Relaxed structures: Ibam Ba2ZnBi2(010) on Fm-3m Cs2TeCl6(100)

1 cell of Ba2ZnBi2(010) on 1 of Cs2TeCl6(100), with [001] along [011]; the film is strained by +3.5% and +0.5% in the plane and −0.8% along its normal. The learned potential PET-MAD placed the film on the substrate, for up to three pairs of terminations. DFT then relaxed up to 6 Å on each side of the interface, with the rest of the substrate held and the rest of the film rigid, and the same atoms of each slab alone.

The interface (16 Ba, 16 Bi, 24 Cl, 8 Cs, 4 Te and 8 Zn atoms), relaxed in r2SCAN+rVV10:
76
Lattice="7.3418 0 0 0 7.3418 0 0 0 64" pbc="T T F"
Cl 3.665 3.672 7.63
Cs 3.669 0.001 7.978
Te 3.674 3.671 10.22
Cl 5.466 1.849 10.277
Cl 1.875 1.853 10.278
Cl 1.876 5.484 10.282
Cl 5.469 5.486 10.276
Cs 0.005 3.668 12.835
Cl 3.676 3.669 12.766
Cs 3.674 7.341 12.907
Cl 7.339 7.338 12.915
Te 0 0 15.478
Cl 1.803 1.803 15.478
Cl 5.539 1.803 15.478
Cl 1.803 5.539 15.478
Cl 5.539 5.539 15.478
Cl 0 0 18.028
Cs 3.671 0 18.074
Cs 0 3.671 18.074
Cl 3.671 3.671 18.119
Cl 1.868 1.868 20.669
Cl 5.474 1.868 20.669
Te 3.671 3.671 20.669
Cl 1.868 5.474 20.669
Cl 5.474 5.474 20.669
Cs 0.001 3.671 23.239
Cl 3.674 3.67 23.223
Cs 3.679 0 23.284
Cl 0.002 0.002 23.382
Cl 1.803 1.797 25.783
Cl 5.542 1.786 25.846
Cl 5.558 5.543 25.794
Cl 1.819 5.554 25.826
Te 0.01 7.341 25.905
Cs 0.024 3.671 28.063
Cl 0.029 7.333 28.786
Ba 5.545 1.426 31.176
Ba 1.861 5.886 31.18
Bi 1.912 2.232 31.401
Bi 5.495 5.081 31.403
Zn 0.033 3.654 33.01
Zn 3.704 3.655 33.042
Bi 5.554 2.111 34.657
Bi 1.854 5.196 34.659
Ba 1.864 1.532 34.945
Ba 5.544 5.776 34.947
Ba 5.544 2.142 38.253
Ba 1.865 5.162 38.257
Bi 1.884 1.485 38.563
Bi 5.529 5.816 38.565
Zn 0.03 7.326 40.171
Zn 3.704 7.325 40.181
Bi 5.553 1.488 41.786
Bi 1.857 5.821 41.787
Ba 1.871 2.146 42.097
Ba 5.538 5.162 42.098
Ba 5.536 1.491 45.394
Ba 1.873 5.813 45.39
Bi 1.858 2.145 45.702
Bi 5.555 5.156 45.7
Zn 0.033 3.654 47.317
Zn 3.701 3.655 47.308
Bi 5.528 2.151 48.924
Bi 1.882 5.159 48.923
Ba 1.867 1.491 49.234
Ba 5.542 5.817 49.234
Ba 5.544 2.142 52.526
Ba 1.865 5.162 52.531
Bi 1.87 1.5 52.864
Bi 5.544 5.804 52.867
Zn 0.036 7.326 54.445
Zn 3.708 7.328 54.443
Bi 5.544 1.494 56.085
Bi 1.877 5.818 56.086
Ba 1.866 2.068 56.327
Ba 5.543 5.246 56.334

The strained slab of Ibam Ba2ZnBi2(010) alone (16 Ba, 16 Bi and 8 Zn atoms), relaxed in r2SCAN+rVV10:
40
Lattice="7.3418 0 0 0 7.3418 0 0 0 38.4" pbc="T T F"
Ba 5.545 1.562 6.651
Ba 1.873 5.747 6.653
Bi 1.873 2.146 6.849
Bi 5.545 5.164 6.85
Zn 0.038 3.653 8.487
Zn 3.709 3.653 8.486
Bi 5.545 2.137 10.108
Bi 1.874 5.165 10.111
Ba 1.875 1.506 10.395
Ba 5.544 5.795 10.398
Ba 5.549 2.132 13.709
Ba 1.87 5.151 13.713
Bi 1.888 1.474 14.019
Bi 5.534 5.805 14.021
Zn 0.035 7.315 15.627
Zn 3.708 7.314 15.637
Bi 5.558 1.478 17.242
Bi 1.862 5.811 17.243
Ba 1.876 2.135 17.553
Ba 5.542 5.151 17.554
Ba 5.541 1.48 20.85
Ba 1.878 5.803 20.846
Bi 1.863 2.135 21.158
Bi 5.559 5.145 21.156
Zn 0.037 3.643 22.774
Zn 3.706 3.644 22.764
Bi 5.533 2.14 24.38
Bi 1.887 5.149 24.379
Ba 1.872 1.48 24.691
Ba 5.547 5.806 24.69
Ba 5.549 2.132 27.983
Ba 1.87 5.151 27.987
Bi 1.875 1.489 28.32
Bi 5.548 5.793 28.323
Zn 0.041 7.315 29.901
Zn 3.713 7.317 29.899
Bi 5.549 1.483 31.541
Bi 1.882 5.808 31.542
Ba 1.871 2.057 31.784
Ba 5.548 5.235 31.791
